Relaxed structures from a DFT study of an adlayer of OH on Rh(111)

They can include metastable forms and reference structures, such as a clean host or a free molecule. Learned potentials proposed many of the starting structures, and made any amorphous part.

A slab (H8O8Rh64), relaxed in rev-vdW-DF2 with the first 32 atoms held:
80
Lattice="10.7803 0 0 -5.3901 9.336 0 0 0 22.5" pbc="T T F"
Rh 0 1.556 6
Rh 2.695 1.556 6
Rh 5.39 1.556 6
Rh 8.085 1.556 6
Rh -1.347 3.89 6
Rh 1.347 3.89 6
Rh 4.043 3.89 6
Rh 6.738 3.89 6
Rh -2.695 6.224 6
Rh 0 6.224 6
Rh 2.695 6.224 6
Rh 5.39 6.224 6
Rh -4.043 8.558 6
Rh -1.348 8.558 6
Rh 1.348 8.558 6
Rh 4.043 8.558 6
Rh 1.347 0.778 8.2
Rh 4.043 0.778 8.2
Rh 6.738 0.778 8.2
Rh 9.433 0.778 8.2
Rh 0 3.112 8.2
Rh 2.695 3.112 8.2
Rh 5.39 3.112 8.2
Rh 8.085 3.112 8.2
Rh -1.347 5.446 8.2
Rh 1.347 5.446 8.2
Rh 4.043 5.446 8.2
Rh 6.738 5.446 8.2
Rh -2.695 7.78 8.2
Rh 0 7.78 8.2
Rh 2.695 7.78 8.2
Rh 5.39 7.78 8.2
Rh 4.038 2.345 10.341
Rh 0.018 0.002 10.442
Rh 2.696 0.019 10.433
Rh 5.393 0.028 10.377
Rh 8.101 0.003 10.357
Rh -1.345 2.337 10.37
Rh 1.343 2.338 10.37
Rh 6.756 2.342 10.359
Rh -0.012 4.7 10.389
Rh 2.678 4.696 10.379
Rh 5.382 4.658 10.397
Rh 8.079 4.668 10.44
Rh -1.371 7.012 10.352
Rh 1.336 7.016 10.35
Rh 4.052 7.005 10.358
Rh 6.723 6.998 10.376
Rh 5.443 1.581 12.549
Rh 3.977 3.905 12.514
Rh 1.327 3.985 12.496
Rh -1.297 8.603 12.535
Rh 1.352 8.598 12.465
Rh 8.116 1.525 12.551
Rh 0.015 1.558 12.586
Rh 2.738 1.579 12.592
Rh -1.337 3.894 12.584
Rh 6.736 3.856 12.589
Rh -2.754 6.213 12.566
Rh 5.366 6.178 12.558
Rh -0.048 6.262 12.597
Rh 2.679 6.269 12.569
Rh 4.053 8.535 12.557
Rh -4.019 8.564 12.607
O -0.443 2.85 14.15
O 5.922 2.773 14.223
O 3.145 2.896 14.166
O -3.232 7.429 14.213
O -0.479 7.561 14.168
O 3.137 7.556 14.161
O 8.146 1.524 14.617
H 6.724 2.295 14.627
H -1.213 2.371 14.608
H 3.963 2.617 14.646
O 5.299 6.22 14.625
H 6.737 6.978 14.625
H 3.901 7.054 14.611
H -1.309 7.302 14.641
H 8.188 0.602 14.938
H 5.294 5.305 14.965

A slab (H8O8Rh64), relaxed in rev-vdW-DF2 with the first 32 atoms held:
80
Lattice="10.7803 0 0 -5.3901 9.336 0 0 0 22.5" pbc="T T F"
Rh 0 1.556 6
Rh 2.695 1.556 6
Rh 5.39 1.556 6
Rh 8.085 1.556 6
Rh -1.347 3.89 6
Rh 1.347 3.89 6
Rh 4.043 3.89 6
Rh 6.738 3.89 6
Rh -2.695 6.224 6
Rh 0 6.224 6
Rh 2.695 6.224 6
Rh 5.39 6.224 6
Rh -4.043 8.558 6
Rh -1.348 8.558 6
Rh 1.348 8.558 6
Rh 4.043 8.558 6
Rh 1.347 0.778 8.2
Rh 4.043 0.778 8.2
Rh 6.738 0.778 8.2
Rh 9.433 0.778 8.2
Rh 0 3.112 8.2
Rh 2.695 3.112 8.2
Rh 5.39 3.112 8.2
Rh 8.085 3.112 8.2
Rh -1.347 5.446 8.2
Rh 1.347 5.446 8.2
Rh 4.043 5.446 8.2
Rh 6.738 5.446 8.2
Rh -2.695 7.78 8.2
Rh 0 7.78 8.2
Rh 2.695 7.78 8.2
Rh 5.39 7.78 8.2
Rh 1.337 2.345 10.347
Rh 4.036 2.347 10.338
Rh 6.744 2.344 10.336
Rh 2.68 0.029 10.389
Rh 5.382 0.024 10.368
Rh -1.341 2.358 10.386
Rh -0.009 4.71 10.38
Rh 2.667 4.679 10.408
Rh 5.363 4.657 10.395
Rh 8.065 4.691 10.411
Rh -1.364 7.015 10.359
Rh 1.325 6.998 10.377
Rh 4.051 6.995 10.366
Rh 6.733 6.996 10.401
Rh 2.699 9.317 10.374
Rh 10.771 0.004 10.457
Rh 8.128 1.52 12.488
Rh 5.465 1.562 12.537
Rh -1.39 3.842 12.501
Rh 1.312 3.888 12.523
Rh 3.989 3.875 12.542
Rh 2.748 6.228 12.547
Rh -1.342 8.636 12.48
Rh 1.321 8.604 12.507
Rh 0.032 1.554 12.612
Rh 2.769 1.562 12.557
Rh 6.736 3.828 12.557
Rh 5.397 6.167 12.559
Rh -2.752 6.259 12.648
Rh 4.038 8.543 12.611
Rh -4.032 8.582 12.579
Rh 0.087 6.286 12.681
O -1.339 5.399 13.975
O 3.272 2.765 14.234
O 0.536 2.859 14.193
O 3.237 7.403 14.223
O -3.245 7.595 14.206
O 0.594 7.652 14.213
O 6.008 2.749 14.282
H 4.12 2.474 14.646
H 1.366 2.566 14.64
O 5.434 6.16 14.637
H 4.031 6.922 14.634
H -4.025 7.096 14.628
H 1.474 7.413 14.613
H 6.766 2.311 14.719
H -1.359 5.668 14.915
H 5.488 5.238 14.951

A slab (H8O8Rh64), relaxed in rev-vdW-DF2 with the first 32 atoms held:
80
Lattice="10.7803 0 0 -5.3901 9.336 0 0 0 22.5" pbc="T T F"
Rh 0 1.556 6
Rh 2.695 1.556 6
Rh 5.39 1.556 6
Rh 8.085 1.556 6
Rh -1.347 3.89 6
Rh 1.347 3.89 6
Rh 4.043 3.89 6
Rh 6.738 3.89 6
Rh -2.695 6.224 6
Rh 0 6.224 6
Rh 2.695 6.224 6
Rh 5.39 6.224 6
Rh -4.043 8.558 6
Rh -1.348 8.558 6
Rh 1.348 8.558 6
Rh 4.043 8.558 6
Rh 1.347 0.778 8.2
Rh 4.043 0.778 8.2
Rh 6.738 0.778 8.2
Rh 9.433 0.778 8.2
Rh 0 3.112 8.2
Rh 2.695 3.112 8.2
Rh 5.39 3.112 8.2
Rh 8.085 3.112 8.2
Rh -1.347 5.446 8.2
Rh 1.347 5.446 8.2
Rh 4.043 5.446 8.2
Rh 6.738 5.446 8.2
Rh -2.695 7.78 8.2
Rh 0 7.78 8.2
Rh 2.695 7.78 8.2
Rh 5.39 7.78 8.2
Rh 4.043 2.341 10.337
Rh 6.75 2.352 10.336
Rh 2.695 0.012 10.424
Rh 5.401 0.019 10.373
Rh 8.1 0.003 10.351
Rh 1.354 2.335 10.355
Rh -1.321 2.362 10.386
Rh -0.008 4.705 10.373
Rh 2.668 4.686 10.406
Rh 5.355 4.662 10.398
Rh 8.057 4.686 10.401
Rh -1.372 7.01 10.354
Rh 1.315 6.995 10.391
Rh 4.034 7.004 10.365
Rh 6.709 7.004 10.363
Rh 0.009 0.012 10.46
Rh 5.497 1.564 12.532
Rh 8.154 1.555 12.487
Rh -1.404 3.915 12.518
Rh 1.331 3.894 12.507
Rh 3.988 3.878 12.543
Rh -2.793 6.248 12.533
Rh -1.291 8.601 12.514
Rh 1.371 8.597 12.478
Rh 2.804 1.54 12.557
Rh 0.055 1.552 12.621
Rh 6.74 3.853 12.565
Rh 2.69 6.244 12.573
Rh 5.358 6.179 12.556
Rh -4.019 8.551 12.608
Rh 4.041 8.563 12.595
Rh -0.027 6.196 12.787
O 0.639 2.832 14.231
O 3.316 2.759 14.236
O -0.928 4.948 14.241
O -3.228 7.433 14.207
O 3.138 7.506 14.158
O -0.451 7.728 14.173
O 6.028 2.759 14.275
H 4.172 2.483 14.642
H 1.493 2.556 14.641
H -0.258 4.316 14.62
O 5.323 6.202 14.627
H 3.913 7.026 14.611
H 6.746 6.973 14.62
H 6.791 2.348 14.729
H -1.222 7.39 14.695
H 5.326 5.282 14.955

A slab (H10O10Rh64), relaxed in rev-vdW-DF2 with the first 32 atoms held:
84
Lattice="10.7803 0 0 -5.3901 9.336 0 0 0 22.5" pbc="T T F"
Rh 0 1.556 6
Rh 2.695 1.556 6
Rh 5.39 1.556 6
Rh 8.085 1.556 6
Rh -1.347 3.89 6
Rh 1.347 3.89 6
Rh 4.043 3.89 6
Rh 6.738 3.89 6
Rh -2.695 6.224 6
Rh 0 6.224 6
Rh 2.695 6.224 6
Rh 5.39 6.224 6
Rh -4.043 8.558 6
Rh -1.348 8.558 6
Rh 1.348 8.558 6
Rh 4.043 8.558 6
Rh 1.347 0.778 8.2
Rh 4.043 0.778 8.2
Rh 6.738 0.778 8.2
Rh 9.433 0.778 8.2
Rh 0 3.112 8.2
Rh 2.695 3.112 8.2
Rh 5.39 3.112 8.2
Rh 8.085 3.112 8.2
Rh -1.347 5.446 8.2
Rh 1.347 5.446 8.2
Rh 4.043 5.446 8.2
Rh 6.738 5.446 8.2
Rh -2.695 7.78 8.2
Rh 0 7.78 8.2
Rh 2.695 7.78 8.2
Rh 5.39 7.78 8.2
Rh 5.378 0.005 10.336
Rh 8.1 0.007 10.338
Rh -1.357 6.999 10.349
Rh -0.001 0.009 10.413
Rh 2.675 0.022 10.351
Rh 9.424 2.345 10.415
Rh 1.347 2.36 10.401
Rh 4.028 2.357 10.37
Rh 6.737 2.351 10.353
Rh -0.001 4.669 10.366
Rh 2.679 4.691 10.445
Rh 5.377 4.671 10.405
Rh 8.069 4.683 10.387
Rh 1.347 7.02 10.397
Rh 4.041 6.987 10.397
Rh 6.731 6.993 10.376
Rh -0.024 1.549 12.55
Rh 2.72 1.519 12.542
Rh 5.358 1.554 12.47
Rh -1.411 3.916 12.525
Rh 0.002 6.288 12.498
Rh -4.021 8.55 12.51
Rh -1.321 8.583 12.491
Rh 1.298 8.619 12.529
Rh 4.074 8.556 12.526
Rh 8.083 1.525 12.554
Rh 4.069 3.848 12.562
Rh 6.711 3.853 12.571
Rh 5.405 6.198 12.564
Rh -2.671 6.228 12.722
Rh 1.325 3.886 12.751
Rh 2.696 6.276 12.754
O -3.157 7.687 14.127
O 7.159 0.576 14.175
O 0.456 2.634 14.184
O -1.79 5.044 14.193
O 3.339 7.676 14.23
O 1.891 5.155 14.254
O 2.662 1.481 14.533
H 1.303 2.14 14.557
O 4.037 3.737 14.582
O 6.742 3.759 14.644
H -2.582 4.586 14.634
O 5.518 6.403 14.624
H -3.95 7.214 14.598
H 2.399 9.312 14.648
H 2.693 4.707 14.684
H 4.127 7.188 14.652
H 3.279 2.225 14.794
H 6.954 2.838 14.901
H 4.994 3.718 14.853
H 5.653 5.525 15.032

A slab (H10O10Rh64), relaxed in rev-vdW-DF2 with the first 32 atoms held:
84
Lattice="10.7803 0 0 -5.3901 9.336 0 0 0 22.5" pbc="T T F"
Rh 0 1.556 6
Rh 2.695 1.556 6
Rh 5.39 1.556 6
Rh 8.085 1.556 6
Rh -1.347 3.89 6
Rh 1.347 3.89 6
Rh 4.043 3.89 6
Rh 6.738 3.89 6
Rh -2.695 6.224 6
Rh 0 6.224 6
Rh 2.695 6.224 6
Rh 5.39 6.224 6
Rh -4.043 8.558 6
Rh -1.348 8.558 6
Rh 1.348 8.558 6
Rh 4.043 8.558 6
Rh 1.347 0.778 8.2
Rh 4.043 0.778 8.2
Rh 6.738 0.778 8.2
Rh 9.433 0.778 8.2
Rh 0 3.112 8.2
Rh 2.695 3.112 8.2
Rh 5.39 3.112 8.2
Rh 8.085 3.112 8.2
Rh -1.347 5.446 8.2
Rh 1.347 5.446 8.2
Rh 4.043 5.446 8.2
Rh 6.738 5.446 8.2
Rh -2.695 7.78 8.2
Rh 0 7.78 8.2
Rh 2.695 7.78 8.2
Rh 5.39 7.78 8.2
Rh 2.673 0.011 10.329
Rh 5.386 0.006 10.336
Rh 8.1 0.005 10.344
Rh 4.033 2.361 10.337
Rh -0.001 0.009 10.419
Rh 6.726 2.335 10.39
Rh 9.419 2.337 10.425
Rh 1.348 2.361 10.398
Rh -0.005 4.667 10.361
Rh 5.378 4.668 10.406
Rh 8.068 4.671 10.386
Rh -1.353 7.004 10.358
Rh 1.347 7.019 10.397
Rh 4.042 6.985 10.396
Rh 6.732 6.986 10.376
Rh 2.67 4.692 10.453
Rh 2.726 1.526 12.504
Rh 5.323 1.567 12.508
Rh -1.408 3.905 12.525
Rh 0.013 6.276 12.5
Rh -4.019 8.545 12.52
Rh -1.318 8.547 12.472
Rh 4.087 8.549 12.531
Rh 1.312 8.617 12.536
Rh 0.015 1.536 12.552
Rh 8.08 1.515 12.578
Rh 6.711 3.85 12.577
Rh 4.054 3.888 12.561
Rh 5.421 6.191 12.562
Rh 1.339 3.855 12.732
Rh -2.659 6.221 12.72
Rh 2.713 6.284 12.752
O 3.991 1.22 14.103
O -3.153 7.693 14.136
O 7.226 0.507 14.197
O -1.772 5.033 14.195
O 1.838 5.17 14.225
O 3.383 7.64 14.245
O 0.487 2.616 14.252
H 3.962 2.149 14.554
O 3.946 3.707 14.616
H -2.569 4.586 14.635
O 5.564 6.361 14.627
H -3.954 7.204 14.589
H 2.497 9.242 14.624
H 1.226 2.171 14.72
O 6.718 3.824 14.658
H 2.623 4.709 14.675
H 4.163 7.146 14.664
H 4.878 3.859 14.91
H 6.874 2.904 14.951
H 5.824 5.489 14.995

A slab (H10O10Rh64), relaxed in rev-vdW-DF2 with the first 32 atoms held:
84
Lattice="10.7803 0 0 -5.3901 9.336 0 0 0 22.5" pbc="T T F"
Rh 0 1.556 6
Rh 2.695 1.556 6
Rh 5.39 1.556 6
Rh 8.085 1.556 6
Rh -1.347 3.89 6
Rh 1.347 3.89 6
Rh 4.043 3.89 6
Rh 6.738 3.89 6
Rh -2.695 6.224 6
Rh 0 6.224 6
Rh 2.695 6.224 6
Rh 5.39 6.224 6
Rh -4.043 8.558 6
Rh -1.348 8.558 6
Rh 1.348 8.558 6
Rh 4.043 8.558 6
Rh 1.347 0.778 8.2
Rh 4.043 0.778 8.2
Rh 6.738 0.778 8.2
Rh 9.433 0.778 8.2
Rh 0 3.112 8.2
Rh 2.695 3.112 8.2
Rh 5.39 3.112 8.2
Rh 8.085 3.112 8.2
Rh -1.347 5.446 8.2
Rh 1.347 5.446 8.2
Rh 4.043 5.446 8.2
Rh 6.738 5.446 8.2
Rh -2.695 7.78 8.2
Rh 0 7.78 8.2
Rh 2.695 7.78 8.2
Rh 5.39 7.78 8.2
Rh -0.014 4.654 10.336
Rh 2.688 4.659 10.324
Rh 4.048 7.019 10.327
Rh 0.018 0.018 10.407
Rh 2.724 0.014 10.396
Rh 5.402 0.013 10.418
Rh 1.363 2.331 10.412
Rh 6.721 2.333 10.368
Rh 9.42 2.333 10.408
Rh 4.065 2.353 10.409
Rh -2.682 4.656 10.371
Rh 5.396 4.699 10.37
Rh -4.011 7.024 10.398
Rh -1.323 7.006 10.398
Rh 1.355 7.007 10.378
Rh 2.708 9.33 10.404
Rh 8.012 1.517 12.524
Rh 1.294 3.895 12.508
Rh 6.664 3.937 12.494
Rh -2.684 6.193 12.545
Rh 0.035 6.188 12.531
Rh 2.7 6.186 12.465
Rh 5.407 6.276 12.529
Rh -0.018 1.565 12.56
Rh 2.727 1.595 12.559
Rh 4.008 3.97 12.567
Rh -1.304 8.489 12.566
Rh 1.403 8.479 12.578
Rh 4.071 8.521 12.579
Rh -3.976 8.595 12.553
Rh -1.478 3.818 12.721
Rh 5.36 1.637 12.793
O 3.869 1.659 14.239
O 6.891 1.681 14.207
O -0.696 2.532 14.236
O 0.631 5.018 14.224
O -2.221 5.12 14.231
O 3.289 5.133 14.214
O 4.704 7.363 14.2
O -3.994 8.671 14.546
H 3.911 0.704 14.61
H 6.887 0.75 14.627
H 1.499 5.289 14.613
H 3.972 5.73 14.607
H 5.539 7.839 14.592
O -1.305 8.458 14.585
O 1.398 8.48 14.624
H -0.004 3.079 14.671
H -1.422 5.458 14.696
H -0.376 8.274 14.879
H -3.107 8.382 14.873
H 2.211 8.06 14.963

A slab (H10O10Rh64), relaxed in rev-vdW-DF2 with the first 32 atoms held:
84
Lattice="10.7803 0 0 -5.3901 9.336 0 0 0 22.5" pbc="T T F"
Rh 0 1.556 6
Rh 2.695 1.556 6
Rh 5.39 1.556 6
Rh 8.085 1.556 6
Rh -1.347 3.89 6
Rh 1.347 3.89 6
Rh 4.043 3.89 6
Rh 6.738 3.89 6
Rh -2.695 6.224 6
Rh 0 6.224 6
Rh 2.695 6.224 6
Rh 5.39 6.224 6
Rh -4.043 8.558 6
Rh -1.348 8.558 6
Rh 1.348 8.558 6
Rh 4.043 8.558 6
Rh 1.347 0.778 8.2
Rh 4.043 0.778 8.2
Rh 6.738 0.778 8.2
Rh 9.433 0.778 8.2
Rh 0 3.112 8.2
Rh 2.695 3.112 8.2
Rh 5.39 3.112 8.2
Rh 8.085 3.112 8.2
Rh -1.347 5.446 8.2
Rh 1.347 5.446 8.2
Rh 4.043 5.446 8.2
Rh 6.738 5.446 8.2
Rh -2.695 7.78 8.2
Rh 0 7.78 8.2
Rh 2.695 7.78 8.2
Rh 5.39 7.78 8.2
Rh 2.684 0.005 10.335
Rh 4.043 2.35 10.34
Rh -1.361 7.007 10.347
Rh 0.005 0.021 10.41
Rh 5.39 -0.001 10.351
Rh -1.354 2.348 10.421
Rh 6.728 2.329 10.386
Rh 1.354 2.363 10.4
Rh -0.004 4.68 10.396
Rh 2.687 4.657 10.384
Rh 5.394 4.669 10.401
Rh 8.067 4.679 10.394
Rh 1.356 7.019 10.366
Rh 4.04 6.986 10.39
Rh 6.728 6.99 10.381
Rh 2.687 9.326 10.379
Rh 2.732 1.531 12.522
Rh 5.336 1.548 12.521
Rh 8.091 1.508 12.529
Rh -1.395 3.936 12.543
Rh 4.077 3.882 12.546
Rh 2.7 6.181 12.528
Rh -0.001 6.301 12.472
Rh -4.044 8.534 12.537
Rh 4.072 8.548 12.508
Rh -1.365 8.564 12.452
Rh 0.037 1.572 12.558
Rh 6.718 3.843 12.562
Rh 5.333 6.231 12.562
Rh 1.356 3.886 12.795
Rh -2.706 6.211 12.786
Rh 1.392 8.548 12.807
O 4.01 1.265 14.126
O -1.856 4.986 14.234
O 0.375 7.362 14.194
O -3.277 7.642 14.19
O 7.432 0.662 14.306
O 0.498 2.606 14.287
O 2.036 5.277 14.264
O 5.249 6.564 14.549
H 4.009 2.192 14.564
O 6.738 3.658 14.622
O 4.121 3.786 14.605
H 8.127 4.494 14.635
H -4.096 7.197 14.625
H 1.234 2.149 14.746
H 2.824 4.8 14.675
H 1.007 6.752 14.66
H 8.191 0.273 14.789
H 6.945 2.72 14.828
H 5.108 3.794 14.816
H 4.926 5.754 14.992

A slab (H12O12Rh64), relaxed in rev-vdW-DF2 with the first 32 atoms held:
88
Lattice="10.7803 0 0 -5.3901 9.336 0 0 0 22.5" pbc="T T F"
Rh 0 1.556 6
Rh 2.695 1.556 6
Rh 5.39 1.556 6
Rh 8.085 1.556 6
Rh -1.347 3.89 6
Rh 1.347 3.89 6
Rh 4.043 3.89 6
Rh 6.738 3.89 6
Rh -2.695 6.224 6
Rh 0 6.224 6
Rh 2.695 6.224 6
Rh 5.39 6.224 6
Rh -4.043 8.558 6
Rh -1.348 8.558 6
Rh 1.348 8.558 6
Rh 4.043 8.558 6
Rh 1.347 0.778 8.2
Rh 4.043 0.778 8.2
Rh 6.738 0.778 8.2
Rh 9.433 0.778 8.2
Rh 0 3.112 8.2
Rh 2.695 3.112 8.2
Rh 5.39 3.112 8.2
Rh 8.085 3.112 8.2
Rh -1.347 5.446 8.2
Rh 1.347 5.446 8.2
Rh 4.043 5.446 8.2
Rh 6.738 5.446 8.2
Rh -2.695 7.78 8.2
Rh 0 7.78 8.2
Rh 2.695 7.78 8.2
Rh 5.39 7.78 8.2
Rh -0.015 4.651 10.326
Rh 2.68 4.65 10.327
Rh 5.375 4.65 10.326
Rh 8.07 4.65 10.327
Rh 0.014 0.005 10.411
Rh 2.709 0.005 10.411
Rh 5.404 0.005 10.411
Rh 8.099 0.005 10.411
Rh 1.348 2.317 10.437
Rh 4.043 2.318 10.437
Rh 6.739 2.317 10.437
Rh 9.434 2.317 10.437
Rh -4.015 7.007 10.375
Rh -1.32 7.007 10.375
Rh 1.375 7.007 10.375
Rh 4.07 7.007 10.375
Rh -1.445 3.937 12.513
Rh 1.25 3.938 12.513
Rh 3.945 3.937 12.513
Rh 6.64 3.938 12.513
Rh -2.644 6.214 12.506
Rh 0.051 6.214 12.506
Rh 2.746 6.214 12.506
Rh 5.441 6.214 12.506
Rh -3.996 8.478 12.564
Rh -1.301 8.479 12.565
Rh 1.394 8.479 12.564
Rh 4.089 8.479 12.565
Rh -0.02 1.606 12.707
Rh 2.674 1.606 12.708
Rh 5.37 1.606 12.707
Rh 8.064 1.606 12.707
O 1.331 1.625 14.218
O 4.026 1.627 14.217
O 6.721 1.625 14.218
O 9.416 1.627 14.217
O -2.089 5.098 14.201
O 0.606 5.096 14.2
O 3.301 5.098 14.201
O 5.996 5.096 14.2
H 1.346 0.656 14.594
H 4.042 0.657 14.592
H 6.737 0.657 14.593
H 9.432 0.658 14.592
H -1.242 5.354 14.637
H 1.454 5.352 14.636
H 4.148 5.355 14.637
H 6.845 5.351 14.636
O -4.011 8.452 14.595
O -1.316 8.457 14.595
O 1.379 8.452 14.595
O 4.074 8.457 14.595
H -3.096 8.212 14.89
H -0.4 8.217 14.89
H 2.293 8.212 14.89
H 4.989 8.217 14.89

A slab (H12O12Rh64), relaxed in rev-vdW-DF2 with the first 32 atoms held:
88
Lattice="10.7803 0 0 -5.3901 9.336 0 0 0 22.5" pbc="T T F"
Rh 0 1.556 6
Rh 2.695 1.556 6
Rh 5.39 1.556 6
Rh 8.085 1.556 6
Rh -1.347 3.89 6
Rh 1.347 3.89 6
Rh 4.043 3.89 6
Rh 6.738 3.89 6
Rh -2.695 6.224 6
Rh 0 6.224 6
Rh 2.695 6.224 6
Rh 5.39 6.224 6
Rh -4.043 8.558 6
Rh -1.348 8.558 6
Rh 1.348 8.558 6
Rh 4.043 8.558 6
Rh 1.347 0.778 8.2
Rh 4.043 0.778 8.2
Rh 6.738 0.778 8.2
Rh 9.433 0.778 8.2
Rh 0 3.112 8.2
Rh 2.695 3.112 8.2
Rh 5.39 3.112 8.2
Rh 8.085 3.112 8.2
Rh -1.347 5.446 8.2
Rh 1.347 5.446 8.2
Rh 4.043 5.446 8.2
Rh 6.738 5.446 8.2
Rh -2.695 7.78 8.2
Rh 0 7.78 8.2
Rh 2.695 7.78 8.2
Rh 5.39 7.78 8.2
Rh 5.405 0.001 10.323
Rh 4.058 2.335 10.323
Rh 2.71 4.669 10.323
Rh 1.363 7.003 10.323
Rh 2.673 0.032 10.376
Rh 8.099 0.008 10.437
Rh 10.767 0.014 10.41
Rh 6.751 2.342 10.437
Rh 9.42 2.348 10.41
Rh 1.325 2.365 10.376
Rh -0.022 4.699 10.377
Rh 5.404 4.676 10.437
Rh 8.072 4.682 10.41
Rh -1.37 7.034 10.376
Rh 4.056 7.01 10.437
Rh 6.725 7.016 10.41
Rh 5.398 1.448 12.508
Rh 2.682 1.608 12.514
Rh 4.051 3.783 12.508
Rh 1.334 3.942 12.514
Rh 2.703 6.116 12.508
Rh -0.013 6.276 12.514
Rh 1.356 8.45 12.508
Rh -1.361 8.61 12.514
Rh 0.046 1.636 12.56
Rh -1.302 3.97 12.56
Rh -2.649 6.304 12.56
Rh -3.997 8.638 12.56
Rh 8.053 1.519 12.706
Rh 6.705 3.853 12.706
Rh 5.358 6.187 12.706
Rh 4.01 8.521 12.706
O 8.7 0.341 14.22
O 4.616 0.425 14.205
O 7.353 2.675 14.22
O 3.268 2.759 14.205
O 6.006 5.009 14.22
O 1.921 5.092 14.205
O 4.659 7.343 14.22
O 0.573 7.427 14.205
H 9.534 0.848 14.591
O 0.055 1.631 14.585
H 3.923 2.158 14.637
H 8.187 3.183 14.591
O -1.292 3.966 14.585
H 2.575 4.491 14.637
H 6.84 5.516 14.591
O -2.639 6.3 14.585
H 1.228 6.826 14.637
H 5.493 7.85 14.591
O -3.987 8.635 14.585
H -0.12 9.159 14.637
H 1.19 0.219 14.884
H -0.156 2.551 14.885
H -1.504 4.886 14.885
H -2.85 7.22 14.886

A slab (H12O12Rh64), relaxed in rev-vdW-DF2 with the first 32 atoms held:
88
Lattice="10.7803 0 0 -5.3901 9.336 0 0 0 22.5" pbc="T T F"
Rh 0 1.556 6
Rh 2.695 1.556 6
Rh 5.39 1.556 6
Rh 8.085 1.556 6
Rh -1.347 3.89 6
Rh 1.347 3.89 6
Rh 4.043 3.89 6
Rh 6.738 3.89 6
Rh -2.695 6.224 6
Rh 0 6.224 6
Rh 2.695 6.224 6
Rh 5.39 6.224 6
Rh -4.043 8.558 6
Rh -1.348 8.558 6
Rh 1.348 8.558 6
Rh 4.043 8.558 6
Rh 1.347 0.778 8.2
Rh 4.043 0.778 8.2
Rh 6.738 0.778 8.2
Rh 9.433 0.778 8.2
Rh 0 3.112 8.2
Rh 2.695 3.112 8.2
Rh 5.39 3.112 8.2
Rh 8.085 3.112 8.2
Rh -1.347 5.446 8.2
Rh 1.347 5.446 8.2
Rh 4.043 5.446 8.2
Rh 6.738 5.446 8.2
Rh -2.695 7.78 8.2
Rh 0 7.78 8.2
Rh 2.695 7.78 8.2
Rh 5.39 7.78 8.2
Rh 2.676 0.012 10.323
Rh 5.388 0.01 10.323
Rh 4.029 2.363 10.335
Rh -1.363 7.004 10.342
Rh 1.348 7.003 10.334
Rh 8.081 0.002 10.408
Rh 10.765 0.016 10.437
Rh -1.355 2.345 10.433
Rh 6.731 2.336 10.396
Rh 1.327 2.357 10.435
Rh -0.01 4.682 10.392
Rh 2.673 4.683 10.438
Rh 5.376 4.673 10.395
Rh 8.066 4.677 10.383
Rh 4.033 7.007 10.429
Rh 6.722 6.988 10.37
Rh -1.345 8.572 12.431
Rh 2.746 1.53 12.511
Rh 5.356 1.541 12.532
Rh -1.411 3.949 12.526
Rh 4.072 3.867 12.542
Rh 0.013 6.29 12.506
Rh -3.973 8.521 12.485
Rh 1.291 8.552 12.516
Rh 7.994 1.546 12.575
Rh 6.704 3.859 12.568
Rh 5.424 6.196 12.557
Rh 0.042 1.524 12.685
Rh 1.358 3.882 12.695
Rh 2.742 6.209 12.675
Rh 4.068 8.563 12.686
Rh -2.67 6.226 12.751
O 4.033 1.209 14.108
O 0.386 7.588 14.133
O 10.214 0.333 14.225
O 0.481 2.816 14.242
O -1.815 5.032 14.213
O 1.932 5.128 14.225
O 3.233 7.486 14.22
O -3.172 7.688 14.151
H 4.002 2.148 14.549
H 9.393 0.797 14.624
O 7.932 1.479 14.63
O 4.016 3.675 14.599
O 6.698 3.861 14.631
H -2.645 4.601 14.623
H 2.731 4.652 14.639
O 5.499 6.38 14.617
H 4.053 7.05 14.647
H -3.992 7.245 14.598
H 1.084 7.143 14.669
H 1.178 2.382 14.78
H 7.32 0.759 14.883
H 7.065 2.96 14.868
H 4.968 3.802 14.865
H 5.781 5.516 14.987
